Relaxed structures: P63/mcm Hf5Al3N(10-11) on R-3 Pd20Te7(11-20)

2 cells of Hf5Al3N(10-11) on 2 of Pd20Te7(11-20), with [11-2-3] along [1-102]; the film is strained by +4.9% and +2.5% in the plane and −2.2% along its normal. The learned potential PET-MAD placed the film on the substrate, for up to three pairs of terminations. DFT then relaxed up to 6 Å on each side of the interface, with the rest of the substrate held and the rest of the film rigid, and the same atoms of each slab alone.

The interface (36 Al, 60 Hf, 12 N, 80 Pd and 28 Te atoms), relaxed in r2SCAN+rVV10:
216
Lattice="-2.4112 9.8793 0 -15.6376 0 0 0 0 38.4" pbc="T T F"
Te -14.255 3.318 7.117
Te -6.436 3.318 7.117
Pd -15.711 1.157 7.574
Pd -7.893 1.157 7.574
Pd -12.604 5.218 7.791
Pd -4.785 5.218 7.791
Te -10.45 1.668 7.864
Te -2.631 1.668 7.864
Pd -8.795 3.92 8.043
Pd -0.977 3.92 8.043
Pd -13.983 9.185 8.103
Pd -6.164 9.185 8.103
Te -16.722 8.837 8.463
Te -8.903 8.837 8.463
Pd -15.366 6.449 8.691
Pd -7.547 6.449 8.691
Pd -10.37 6.494 8.86
Pd -2.551 6.494 8.86
Pd -13.325 1.481 8.975
Pd -5.506 1.481 8.975
Pd -11.379 9.234 9.381
Pd -3.56 9.234 9.381
Pd -11.166 3.679 9.47
Pd -3.347 3.679 9.47
Te -12.913 7.095 9.499
Te -5.094 7.095 9.499
Pd -14.211 4.114 9.749
Pd -6.393 4.114 9.749
Pd -16.066 2.032 10.079
Pd -8.248 2.032 10.079
Pd -10.973 1.041 10.46
Pd -3.155 1.041 10.46
Te -16.797 4.958 10.546
Te -8.978 4.958 10.546
Pd -14.986 8.72 10.527
Pd -7.167 8.72 10.527
Pd -17.461 7.754 11.242
Pd -9.643 7.754 11.242
Te -12.771 2.91 11.539
Te -4.952 2.91 11.539
Pd -11.637 5.608 11.454
Pd -3.818 5.608 11.454
Pd -14.478 6.124 11.737
Pd -6.66 6.124 11.737
Pd -14.105 0.725 11.852
Pd -6.287 0.725 11.852
Pd -12.455 8.274 11.926
Pd -4.636 8.274 11.926
Te -8.984 0.815 12.169
Te -1.165 0.815 12.169
Pd -10.332 3.261 12.408
Pd -2.514 3.261 12.408
Pd -15.321 3.396 12.377
Pd -7.502 3.396 12.377
Te -15.466 8.221 13.063
Te -7.647 8.221 13.063
Pd -3.811 0.651 13.195
Pd -16.87 5.691 13.235
Pd -9.143 5.748 13.211
Pd -11.574 0.672 13.255
Pd -5.309 4.514 13.741
Pd -10.065 9.168 13.728
Te -3.674 6.628 13.79
Pd -13.184 4.272 13.921
Te -11.684 6.419 13.869
Pd -2.296 9.054 13.858
Pd -6.259 1.868 14.501
Pd -1.438 1.562 14.679
Pd -14.224 1.652 14.67
Pd -12.519 8.713 14.829
Pd -9.162 1.546 14.857
Te -7.708 4.002 14.947
Pd -4.908 8.751 14.9
Te -15.733 3.882 15.045
Pd -10.48 4.068 14.987
Pd -2.777 4.156 15.131
Pd -14.87 6.371 15.133
Pd -7.26 6.594 15.083
Pd -15.237 9.229 15.49
Pd -7.913 9.332 15.538
Te -3.849 1.706 15.71
Pd -9.923 7.317 15.668
Te -11.783 1.915 15.752
Pd -2.021 6.918 15.814
Pd -4.807 6.196 16.061
Pd -12.377 5.501 16.437
Te -17.771 9.66 16.549
Pd -5.169 3.613 16.882
Te -10.823 9.618 16.912
Pd -13.812 3.317 17.045
Te -13.606 7.722 17.071
Te -6.241 8.14 17.154
Pd -6.506 1.371 17.344
Te -9.906 5.309 17.387
Pd -2.241 0.497 17.506
Pd -16.114 4.851 17.593
Pd -7.976 3.511 17.7
Te -3.109 5.3 17.802
Pd -16.159 7.79 17.832
Pd -12.596 0.557 18.215
Pd -10.099 1.713 18.186
Pd -6.036 5.652 18.514
Pd -9.399 7.824 18.495
Pd -15.983 2.276 18.557
Hf -14 5.545 18.941
Hf -4.77 0.46 19.005
Pd -3.345 2.789 18.986
Pd -11.435 3.905 19.13
Pd -12.243 8.541 19.219
Al -13.591 2.574 19.381
Al -5.887 3.253 19.418
Pd -4.439 8.358 19.45
Hf -17.326 9.802 19.604
Al -7.091 7.539 19.682
Hf -8.145 1.338 19.83
Al -14.769 8.317 19.835
Hf -8.426 5.076 19.857
Hf -17.194 6.453 19.935
Al -11.147 6.279 19.973
Al -1.934 1.021 20.066
Hf -11.241 0.872 20.744
Hf -4.518 5.66 20.797
Hf -16.215 3.567 20.895
N -2.513 4.777 20.983
N -11.572 9.709 20.953
Hf -9.523 8.399 21.103
Al -9.849 3.258 21.485
Hf -12.72 4.339 21.486
Al -3.162 8.211 21.583
Hf -6.065 9.254 21.599
Al -5.939 1.064 21.652
Al -14.973 6.055 21.689
Hf -3.445 2.796 21.861
Al -13.94 1.753 22.023
Hf -12.539 7.793 21.959
Hf -6.987 3.755 22.097
Al -7.297 6.615 22.19
Hf -16.042 8.818 22.218
Hf -8.657 0.595 22.971
N -1.461 3.21 22.966
Hf -2.014 5.508 22.995
Hf -9.928 5.859 23.046
N -10.523 8.153 23.02
Hf -0.884 0.929 23.056
Hf -11.637 2.603 23.569
Al -4.74 4.668 23.649
Hf -4.998 7.538 23.608
Al -13.764 9.634 23.704
Hf -15.064 3.574 24.005
Al -3.51 0.432 24.114
Al -12.572 5.381 24.058
Hf -8.436 8.512 24.063
Hf -5.949 2.129 24.261
Al -8.788 3.219 24.294
Hf -14.998 7.085 24.308
Al -2.175 8.153 24.338
Hf -2.41 2.925 24.995
Hf -11.434 7.865 24.995
N -15.981 1.757 25.086
N -9.367 6.696 25.086
Hf -13.916 0.58 25.175
Hf -7.303 5.52 25.175
Al -7.563 0.332 25.787
Hf -10.359 1.321 25.823
Al -16.587 5.271 25.787
Hf -3.746 6.261 25.823
Al -12.784 3.023 26.117
Al -6.171 7.963 26.117
Hf -10.284 4.842 26.159
Hf -3.671 9.782 26.159
Al -5.045 3.781 26.472
Al -14.07 8.721 26.472
Hf -4.684 0.903 26.555
Hf -13.709 5.843 26.555
Hf -15.447 2.555 27.139
Hf -8.834 7.494 27.139
N -14.887 0.319 27.228
Hf -7.703 2.995 27.233
N -8.274 5.259 27.228
Hf -16.728 7.935 27.233
Hf -2.748 4.567 27.909
Hf -11.772 9.507 27.909
Al -2.4 1.716 28.083
Al -11.424 6.656 28.083
Hf -12.86 0.735 28.26
Al -10.393 2.477 28.347
Hf -6.247 5.675 28.26
Al -3.78 7.417 28.347
Al -6.593 0.271 28.527
Al -15.617 5.21 28.527
Hf -12.857 4.124 28.719
Hf -6.243 9.064 28.719
N -7.155 3.762 29.228
N -16.179 8.702 29.228
Hf -0.211 0.002 29.259
Hf -5.027 2.634 29.304
Hf -9.236 4.941 29.259
Hf -14.052 7.573 29.304
Hf -8.158 1.895 30.199
Hf -1.337 3.384 30.179
Hf -17.182 6.835 30.199
Hf -10.362 8.323 30.179
Al -10.57 0.185 30.448
Al -14.334 2.257 30.354
Al -3.957 5.124 30.448
Al -7.721 7.196 30.354
Al -2.758 0.905 30.698
Al -11.782 5.845 30.698
Hf -11.422 2.883 30.863
Hf -4.809 7.823 30.863
Hf -6.632 4.364 31.129
Hf -15.657 9.303 31.129
Hf -5.582 0.363 31.233
Hf -14.607 5.303 31.233
N -6.332 2.276 31.314
N -15.356 7.216 31.314

The strained slab of P63/mcm Hf5Al3N(10-11) alone (36 Al, 60 Hf and 12 N atoms), relaxed in r2SCAN+rVV10:
108
Lattice="-2.4112 9.8793 0 -15.6376 0 0 0 0 25.6" pbc="T T F"
Hf -5.026 0.571 6.815
Hf -14.05 5.511 6.815
Al -13.636 2.512 6.947
Al -7.022 7.452 6.946
Al -5.824 3.265 7.195
Al -14.848 8.205 7.195
Hf -15.035 0.152 7.486
Al -2.032 1.253 7.468
Hf -8.42 5.092 7.485
Al -11.056 6.192 7.468
Hf -8.066 1.409 7.59
Hf -17.09 6.349 7.59
N -2.562 4.734 8.323
N -11.586 9.674 8.323
Hf -11.205 0.76 8.383
Hf -4.593 5.699 8.383
Hf -16.167 3.481 8.47
Hf -9.554 8.421 8.47
Hf -12.509 4.274 8.823
Hf -5.895 9.213 8.822
Al -9.776 3.186 9.004
Al -3.163 8.125 9.005
Hf -3.462 2.892 9.271
Hf -12.486 7.831 9.271
Al -5.886 0.978 9.383
Al -14.911 5.918 9.384
Al -13.921 1.762 9.556
Al -7.308 6.702 9.555
Hf -16.025 8.792 9.65
Hf -7.001 3.853 9.65
N -1.476 3.219 10.421
N -10.5 8.159 10.421
Hf -8.616 0.566 10.474
Hf -0.887 0.936 10.484
Hf -2.003 5.506 10.473
Hf -9.912 5.875 10.484
Hf -11.652 2.642 11.035
Hf -5.04 7.581 11.035
Al -4.711 4.691 11.131
Al -13.736 9.631 11.131
Al -3.624 0.517 11.416
Al -12.648 5.457 11.416
Hf -15.051 3.589 11.517
Hf -8.437 8.528 11.517
Hf -6.044 2.233 11.849
Al -8.828 3.233 11.785
Hf -15.069 7.173 11.849
Al -2.215 8.173 11.785
N -15.975 1.766 12.547
Hf -2.405 2.935 12.457
N -9.362 6.706 12.547
Hf -11.429 7.875 12.457
Hf -13.911 0.59 12.636
Hf -7.298 5.53 12.636
Al -7.557 0.342 13.249
Al -16.582 5.281 13.249
Hf -10.353 1.331 13.285
Hf -3.74 6.271 13.285
Al -12.779 3.033 13.578
Hf -10.279 4.852 13.62
Al -6.166 7.973 13.578
Hf -3.665 9.791 13.62
Al -5.04 3.791 13.934
Al -14.064 8.731 13.934
Hf -4.679 0.913 14.017
Hf -13.703 5.853 14.017
Hf -15.442 2.565 14.601
Hf -8.829 7.504 14.601
N -14.881 0.329 14.69
Hf -7.698 3.005 14.694
N -8.268 5.269 14.69
Hf -16.722 7.945 14.694
Hf -2.743 4.577 15.371
Hf -11.767 9.517 15.371
Al -2.394 1.726 15.544
Al -11.419 6.666 15.544
Hf -12.855 0.745 15.722
Hf -6.242 5.685 15.722
Al -10.388 2.487 15.809
Al -3.775 7.427 15.809
Al -6.588 0.28 15.989
Al -15.612 5.22 15.989
Hf -12.851 4.134 16.18
Hf -6.238 9.074 16.18
Hf -0.206 0.011 16.721
N -7.15 3.772 16.689
Hf -9.23 4.951 16.721
N -16.174 8.712 16.689
Hf -5.022 2.643 16.766
Hf -14.046 7.583 16.766
Hf -1.332 3.394 17.641
Hf -10.356 8.333 17.641
Hf -8.152 1.905 17.661
Hf -17.177 6.845 17.661
Al -14.328 2.267 17.815
Al -7.715 7.206 17.815
Al -10.565 0.195 17.909
Al -3.952 5.134 17.909
Al -2.752 0.915 18.16
Al -11.777 5.854 18.16
Hf -11.417 2.893 18.325
Hf -4.804 7.833 18.325
Hf -6.627 4.373 18.591
Hf -15.651 9.313 18.591
Hf -5.577 0.373 18.695
Hf -14.601 5.313 18.695
N -6.326 2.286 18.775
N -15.351 7.226 18.775

The interface (36 Al, 60 Hf, 12 N, 80 Pd and 28 Te atoms), relaxed in r2SCAN+rVV10:
216
Lattice="-2.4112 9.8793 0 -15.6376 0 0 0 0 38.4" pbc="T T F"
Te -14.255 3.318 7.061
Te -6.436 3.318 7.061
Pd -15.711 1.157 7.518
Pd -7.893 1.157 7.518
Pd -12.604 5.218 7.735
Pd -4.785 5.218 7.735
Te -10.45 1.668 7.807
Te -2.631 1.668 7.807
Pd -8.795 3.92 7.986
Pd -0.977 3.92 7.986
Pd -13.983 9.185 8.047
Pd -6.164 9.185 8.047
Te -16.722 8.837 8.407
Te -8.903 8.837 8.407
Pd -15.366 6.449 8.635
Pd -7.547 6.449 8.635
Pd -10.37 6.494 8.803
Pd -2.551 6.494 8.803
Pd -13.325 1.481 8.919
Pd -5.506 1.481 8.919
Pd -11.379 9.234 9.325
Pd -3.56 9.234 9.325
Pd -11.166 3.679 9.413
Pd -3.347 3.679 9.413
Te -12.913 7.095 9.443
Te -5.094 7.095 9.443
Pd -14.211 4.114 9.693
Pd -6.393 4.114 9.693
Pd -16.066 2.032 10.023
Pd -8.248 2.032 10.023
Pd -10.973 1.041 10.403
Pd -3.155 1.041 10.403
Te -16.797 4.958 10.49
Te -8.978 4.958 10.49
Pd -14.986 8.72 10.47
Pd -7.167 8.72 10.47
Pd -17.461 7.754 11.186
Pd -9.643 7.754 11.186
Pd -11.637 5.608 11.398
Pd -3.818 5.608 11.398
Te -12.771 2.91 11.483
Te -4.952 2.91 11.483
Pd -14.478 6.124 11.681
Pd -6.66 6.124 11.681
Pd -14.105 0.725 11.796
Pd -6.287 0.725 11.796
Pd -12.455 8.274 11.87
Pd -4.636 8.274 11.87
Te -8.984 0.815 12.113
Te -1.165 0.815 12.113
Pd -15.321 3.396 12.321
Pd -7.502 3.396 12.321
Pd -10.332 3.261 12.351
Pd -2.514 3.261 12.351
Te -15.466 8.221 13.007
Te -7.647 8.221 13.007
Pd -3.777 0.59 13.128
Pd -11.544 0.497 13.204
Pd -9.145 5.791 13.234
Pd -16.829 5.758 13.255
Pd -5.323 4.475 13.709
Pd -10.209 8.883 13.65
Pd -2.285 9.02 13.717
Te -3.637 6.509 13.82
Pd -12.803 4.109 13.894
Te -11.639 6.52 13.927
Pd -6.518 1.778 14.438
Pd -14.393 1.767 14.502
Pd -9.37 1.823 14.537
Pd -14.348 6.368 14.472
Pd -1.553 1.601 14.633
Pd -4.845 8.573 14.723
Te -7.914 4.112 14.911
Te -15.685 3.997 15.008
Pd -2.767 4.23 14.992
Pd -6.829 6.557 14.955
Te -4.071 2.002 15.437
Te -11.89 2.054 15.421
Pd -7.55 9.286 15.374
Pd -15.56 9.431 15.492
Pd -10.397 4.285 15.782
Pd -9.626 7.131 15.788
Pd -1.827 7.28 15.928
Te -7.789 0.127 16.054
Pd -12.804 9.435 16.085
Pd -4.368 6.127 16.441
Te -2.54 9.866 16.391
Pd -5.833 3.687 16.539
Pd -12.586 5.707 16.523
Pd -2.89 0.174 16.947
Te -14.492 7.495 16.878
Pd -8.402 2.523 17.292
Te -6.339 7.595 17.405
Pd -7.925 5.316 17.491
Pd -12.926 3.262 17.758
Pd -15.182 4.695 17.827
Pd -10.893 1.585 17.925
Te -2.374 5.068 17.857
Pd -8.443 9.21 17.989
Pd -3.661 2.634 18.075
Pd -13.782 0.666 18.194
Te -10.573 6.554 18.164
Pd -11.183 9.696 18.477
Pd -16.494 7.163 18.64
Pd -3.761 8.068 18.625
Pd -1.131 0.984 18.936
Pd -6.248 2.076 18.877
Pd -10.219 4.057 18.89
Hf -5.276 4.941 18.9
Hf -13.976 9.309 19.152
Hf -12.956 5.442 19.436
Hf -3.872 0.326 19.492
Hf -14.834 2.622 19.631
Al -7.831 4.01 19.693
Hf -8.1 7.046 19.707
N -13.379 7.491 19.77
Al -17.227 9.075 19.892
Al -11.953 2.661 20.156
Al -15.904 5.181 20.152
Hf -9.216 1.554 20.339
Al -9.098 9.82 20.301
Hf -2.508 3.053 20.521
Al -5.371 7.672 20.513
Hf -2.919 6.337 20.622
Hf -11.432 7.921 20.602
N -4.365 4.42 20.685
N -3.496 1.278 21.399
Hf -5.45 2.463 21.4
N -12.32 5.992 21.5
Hf -14.467 7.223 21.525
Hf -3.81 9.865 21.547
Hf -10.383 4.867 21.554
Hf -13.381 0.796 21.852
Hf -6.509 5.566 21.859
Al -13.045 9.674 22.159
Al -15.795 2.402 22.382
Hf -13.336 4.185 22.407
Al -9.08 7.29 22.372
Al -3.882 4.562 22.522
Hf -6.766 9.185 22.455
Al -8.136 3.18 22.58
Al -17.19 8.153 22.572
Hf -16.801 5.219 22.744
Hf -7.84 0.335 22.784
Hf -2.857 1.964 23.5
N -11.324 4.55 23.54
Hf -11.863 6.851 23.512
N -4.753 9.572 23.499
Hf -10.726 2.33 23.605
Hf -4.124 7.279 23.591
Al -5.573 1.144 24.231
Hf -5.963 3.986 24.203
Al -14.56 6.053 24.249
Hf -14.914 8.993 24.15
Hf -0.264 0.068 24.569
Al -13.4 1.878 24.612
Hf -9.289 5.008 24.569
Al -6.787 6.818 24.612
Hf -15.83 3.58 24.909
Al -2.992 4.568 24.941
Hf -9.217 8.52 24.909
Al -12.016 9.508 24.941
Hf -12.274 4.321 25.546
Hf -5.661 9.26 25.546
N -10.207 3.152 25.637
N -3.594 8.092 25.637
Hf -8.143 1.976 25.726
Hf -17.167 6.915 25.726
Al -1.789 1.727 26.338
Hf -4.551 2.694 26.321
Al -10.814 6.667 26.338
Hf -13.575 7.634 26.321
Hf -11.134 1.326 26.67
Al -6.977 4.405 26.714
Hf -4.521 6.266 26.67
Al -16.002 9.344 26.714
Al -5.865 0.242 27.047
Al -14.89 5.182 27.047
Hf -14.627 2.259 27.151
Hf -8.014 7.199 27.151
Hf -9.67 3.976 27.676
Hf -1.927 4.365 27.728
Hf -3.057 8.915 27.676
Hf -10.951 9.305 27.728
N -9.113 1.688 27.755
N -2.5 6.628 27.755
Hf -3.53 1.105 28.483
Hf -12.554 6.044 28.483
Al -12.299 3.173 28.569
Al -5.686 8.112 28.569
Al -4.623 3.891 28.835
Al -13.647 8.83 28.835
Hf -7.13 2.061 28.91
Hf -16.155 7.001 28.91
Hf -13.613 0.624 29.268
Al -0.741 1.651 29.3
Hf -6.999 5.563 29.268
Al -9.765 6.591 29.3
Hf -10.086 1.43 29.742
Hf -3.472 6.37 29.742
N -7.984 0.164 29.82
Hf -14.949 4.151 29.802
N -1.371 5.104 29.82
Hf -8.335 9.091 29.802
Al -8.667 3.778 30.607
Al -17.692 8.718 30.607
Hf -2.463 3.534 30.657
Hf -11.33 4.773 30.734
Hf -11.488 8.474 30.657
Hf -4.717 9.713 30.734
Al -4.76 1.723 30.912
Al -13.784 6.663 30.912
Al -12.737 2.424 31.194
Al -6.124 7.363 31.194
Hf -5.574 4.402 31.358
Hf -14.598 9.342 31.358

The strained slab of P63/mcm Hf5Al3N(10-11) alone (36 Al, 60 Hf and 12 N atoms), relaxed in r2SCAN+rVV10:
108
Lattice="-2.4112 9.8793 0 -15.6376 0 0 0 0 25.6" pbc="T T F"
N -4.19 2.641 6.807
N -13.214 7.581 6.807
Hf -4.988 4.512 6.904
Hf -14.012 9.452 6.904
Hf -3.973 0.554 7.019
Hf -12.997 5.494 7.019
Hf -14.814 2.077 7.29
Hf -8.2 7.018 7.29
Al -7.789 3.966 7.447
Al -16.814 8.905 7.446
Al -15.656 4.768 7.674
Al -9.043 9.708 7.673
Al -11.902 2.659 7.784
Al -5.289 7.598 7.784
Hf -9.243 1.514 7.922
Hf -2.629 6.453 7.922
Hf -2.411 2.976 7.981
Hf -11.436 7.916 7.981
N -3.427 1.13 8.91
Hf -5.531 2.287 8.861
Hf -10.35 4.9 8.917
N -12.451 6.07 8.91
Hf -14.556 7.226 8.861
Hf -3.737 9.84 8.918
Hf -13.367 0.777 9.397
Hf -6.754 5.716 9.397
Al -3.979 4.627 9.603
Al -13.003 9.567 9.603
Al -15.803 2.403 9.827
Al -9.19 7.343 9.828
Hf -13.334 4.173 9.872
Hf -6.721 9.112 9.871
Al -8.154 3.163 10.066
Al -17.178 8.103 10.066
Hf -7.84 0.31 10.177
Hf -16.865 5.25 10.177
Hf -2.864 1.923 10.91
N -11.316 4.582 10.908
Hf -11.888 6.862 10.91
N -4.703 9.522 10.908
Hf -10.734 2.316 10.997
Hf -4.121 7.255 10.997
Al -5.556 1.119 11.635
Hf -5.867 4.016 11.579
Al -14.58 6.059 11.635
Hf -14.892 8.955 11.579
Hf -0.259 0.065 11.983
Al -13.395 1.875 12.027
Hf -9.284 5.005 11.983
Al -6.782 6.814 12.027
Hf -15.826 3.577 12.323
Hf -9.212 8.516 12.323
Al -2.987 4.565 12.356
Al -12.011 9.504 12.356
Hf -12.27 4.317 12.961
Hf -5.656 9.257 12.961
Hf -8.138 1.973 13.141
N -10.203 3.149 13.052
Hf -17.163 6.912 13.141
N -3.589 8.089 13.052
Hf -4.546 2.691 13.736
Hf -13.57 7.631 13.736
Al -1.785 1.724 13.753
Al -10.809 6.664 13.753
Hf -11.13 1.323 14.085
Al -6.973 4.402 14.128
Hf -4.516 6.263 14.085
Al -15.997 9.341 14.128
Al -5.861 0.239 14.462
Al -14.885 5.179 14.462
Hf -14.622 2.256 14.565
Hf -8.009 7.196 14.565
Hf -9.665 3.973 15.09
Hf -1.922 4.362 15.143
Hf -3.052 8.912 15.09
Hf -10.947 9.302 15.143
N -9.108 1.685 15.17
N -2.495 6.625 15.17
Hf -3.525 1.102 15.898
Hf -12.549 6.041 15.898
Al -12.294 3.17 15.984
Al -5.681 8.109 15.984
Al -4.618 3.888 16.25
Al -13.642 8.827 16.25
Hf -7.126 2.058 16.324
Hf -16.15 6.998 16.324
Hf -13.608 0.62 16.682
Al -0.736 1.648 16.714
Hf -6.995 5.56 16.682
Al -9.76 6.588 16.714
N -7.979 0.161 17.234
Hf -10.081 1.427 17.156
Hf -14.944 4.148 17.217
N -1.366 5.101 17.234
Hf -3.468 6.367 17.156
Hf -8.331 9.088 17.217
Al -8.662 3.775 18.022
Al -17.687 8.715 18.022
Hf -2.459 3.531 18.072
Hf -11.326 4.77 18.148
Hf -11.483 8.47 18.072
Hf -4.712 9.71 18.148
Al -4.755 1.72 18.327
Al -13.779 6.66 18.327
Al -12.732 2.421 18.609
Al -6.119 7.36 18.609
Hf -5.569 4.399 18.773
Hf -14.593 9.339 18.773

The interface (36 Al, 60 Hf, 12 N, 80 Pd and 28 Te atoms), relaxed in r2SCAN+rVV10:
216
Lattice="-2.4112 9.8793 0 -15.6376 0 0 0 0 38.4" pbc="T T F"
Te -15.774 4.087 7.309
Te -7.955 4.087 7.309
Pd -9.399 1.533 7.518
Pd -1.58 1.533 7.518
Pd -14.539 1.626 7.731
Pd -6.72 1.626 7.731
Pd -14.527 6.403 7.77
Pd -6.708 6.403 7.77
Te -11.934 1.841 7.937
Te -4.115 1.841 7.937
Pd -12.76 8.741 7.851
Pd -4.941 8.741 7.851
Pd -10.488 4.129 8.108
Pd -2.669 4.129 8.108
Pd -15.434 9.137 8.224
Pd -7.615 9.137 8.224
Pd -17.176 6.748 8.274
Pd -9.357 6.748 8.274
Te -10.274 9.26 8.437
Te -2.455 9.26 8.437
Pd -13.441 3.949 8.825
Pd -5.623 3.949 8.825
Pd -12.061 6.273 8.899
Pd -4.242 6.273 8.899
Pd -16.15 2.896 9.697
Pd -8.331 2.896 9.697
Pd -10.433 0.745 9.963
Pd -2.614 0.745 9.963
Te -14.005 7.822 10.013
Te -6.186 7.822 10.013
Pd -13.265 1.218 10.282
Pd -5.446 1.218 10.282
Pd -15.329 5.61 10.347
Pd -7.51 5.61 10.347
Pd -11.346 3.379 10.632
Pd -3.528 3.379 10.632
Te -10.202 5.771 10.592
Te -2.383 5.771 10.592
Pd -11.509 8.333 10.837
Pd -3.69 8.333 10.837
Pd -16.587 8.36 10.779
Pd -8.769 8.36 10.779
Te -14.233 3.287 11.478
Te -6.414 3.287 11.478
Pd -15.734 0.891 11.681
Pd -7.915 0.891 11.681
Pd -12.806 5.53 11.694
Pd -4.988 5.53 11.694
Pd -8.906 4.08 12.175
Pd -1.087 4.08 12.175
Pd -14.362 9.419 12.185
Pd -6.544 9.419 12.185
Te -10.402 1.658 12.374
Te -2.583 1.658 12.374
Pd -7.742 6.619 12.954
Pd -10.62 6.765 13.027
Pd -2.825 6.627 13.137
Pd -15.607 6.651 13.08
Pd -13.048 1.779 13.183
Te -17.028 8.984 13.249
Pd -5.506 1.669 13.311
Te -9.008 9.083 13.274
Pd -11.866 9.233 13.521
Pd -3.604 3.83 13.598
Pd -4.038 9.275 13.604
Pd -11.13 3.98 13.803
Pd -14.398 4.276 13.939
Pd -6.423 4.374 13.955
Te -5.327 6.981 14.029
Te -13.137 6.954 14.058
Pd -1.348 2.354 14.521
Pd -14.874 8.898 14.809
Te -1.331 4.994 14.87
Te -9.164 5.492 14.921
Pd -14.8 0.884 15.135
Pd -10.816 1.293 15.109
Pd -3.602 0.684 15.21
Pd -8.57 3.025 15.177
Pd -7.545 8.164 15.318
Te -12.926 2.872 15.586
Pd -17.3 7.771 15.609
Te -5.098 2.843 15.688
Te -8.361 0.42 15.796
Pd -12.213 5.418 15.926
Pd -4.151 5.386 15.902
Pd -10.46 7.625 16.001
Pd -4.733 8.29 16.262
Pd -14.965 6.094 16.41
Pd -15.463 3.322 16.632
Pd -5.821 0.551 16.939
Te -1.331 0.856 16.913
Pd -6.724 4.498 16.984
Pd -10.604 3.379 17.145
Te -14.108 9.532 17.196
Pd -3.003 3.014 17.311
Pd -8.992 5.726 17.622
Pd -16.841 9.807 17.611
Te -2.855 6.984 17.746
Pd -8.183 2.24 17.885
Pd -12.908 7.279 17.919
Te -7.034 7.976 17.913
Pd -13.312 2.651 18.203
Pd -10.638 9.425 18.289
Pd -1.325 4.823 18.445
Al -14.493 4.877 18.647
Hf -15.693 7.533 18.618
Hf -5.8 2.815 18.802
Pd -4.521 5.107 18.794
Te -11.586 5.241 18.782
Pd -3.345 0.857 19.076
Pd -10.843 1.179 19.058
Hf -15.893 2.293 19.291
Al -5.907 0.034 19.352
Al -6.994 5.529 19.433
Al -13.41 0.611 19.706
Hf -9.63 7.354 19.665
Hf -9.362 3.729 19.76
Hf -2.854 8.884 19.829
Al -3.01 3.353 19.902
Al -12.377 8.661 19.857
Hf -12.496 3.183 20.739
Hf -5.845 8.081 20.687
Hf -8.309 0.907 20.795
Hf -1.955 5.959 20.775
N -3.851 7.211 20.841
N -10.458 2.235 20.851
Hf -13.788 6.539 21.034
Al -2.036 0.822 21.285
Hf -4.876 1.686 21.368
Al -7.122 3.389 21.504
Al -16.123 8.305 21.509
Al -10.917 5.567 21.579
Hf -4.725 5.157 21.675
Hf -11.295 0.303 21.813
Al -15.187 4.098 21.755
Hf -8.151 6.102 21.947
Al -8.513 8.965 21.922
Hf -14.833 1.272 21.981
N -9.264 0.651 22.795
Hf -9.8 2.934 22.824
N -2.738 5.589 22.797
Hf -3.262 7.905 22.85
Hf -11.148 8.238 22.843
Hf -2.127 3.308 22.861
Hf -3.801 0.034 23.404
Hf -12.94 4.987 23.375
Al -12.59 2.108 23.545
Al -5.973 7.034 23.506
Al -13.867 7.772 23.71
Hf -7.23 0.989 23.841
Hf -16.281 5.929 23.787
Al -4.748 2.799 23.893
Al -1.009 0.668 24.109
Hf -7.156 4.497 24.101
Al -9.995 5.574 24.14
Hf -16.285 9.473 24.136
Hf -10.247 0.349 24.797
Hf -3.634 5.288 24.797
N -1.567 4.12 24.888
N -10.591 9.059 24.888
Hf -15.14 2.944 24.977
Hf -8.527 7.883 24.977
Al -8.786 2.695 25.589
Hf -11.582 3.685 25.625
Al -2.173 7.635 25.589
Hf -4.969 8.624 25.625
Al -4.984 0.447 25.919
Al -14.008 5.386 25.919
Hf -2.483 2.266 25.961
Hf -11.508 7.205 25.961
Al -12.882 1.205 26.274
Al -6.269 6.145 26.274
Hf -5.908 3.267 26.357
Hf -14.932 8.206 26.357
Hf -16.671 4.918 26.941
Hf -10.058 9.858 26.941
Hf -15.54 0.419 27.035
N -16.11 2.682 27.03
Hf -8.927 5.359 27.035
N -9.497 7.622 27.03
Hf -10.585 1.991 27.711
Hf -3.972 6.931 27.711
Al -3.623 4.079 27.885
Al -12.648 9.019 27.885
Hf -14.084 3.099 28.062
Al -11.617 4.841 28.149
Hf -7.47 8.038 28.062
Al -5.004 9.78 28.149
Al -7.817 2.634 28.329
Al -16.841 7.573 28.329
Hf -5.056 1.548 28.521
Hf -14.08 6.487 28.521
N -14.992 1.186 29.03
N -8.379 6.125 29.03
Hf -12.864 0.057 29.106
Hf -1.435 2.365 29.061
Hf -6.251 4.997 29.106
Hf -10.459 7.304 29.061
Hf -9.174 0.807 29.981
Hf -9.381 4.258 30.001
Hf -2.561 5.747 29.981
Hf -2.768 9.198 30.001
Al -11.794 2.548 30.25
Al -15.557 4.62 30.156
Al -5.181 7.488 30.25
Al -8.944 9.56 30.156
Al -3.981 3.268 30.5
Al -13.006 8.208 30.5
Hf -3.622 0.307 30.665
Hf -12.646 5.247 30.665
Hf -14.469 1.787 30.931
Hf -7.856 6.727 30.931
Hf -6.806 2.727 31.035
Hf -15.83 7.666 31.035
N -7.555 4.64 31.116
N -16.58 9.579 31.116
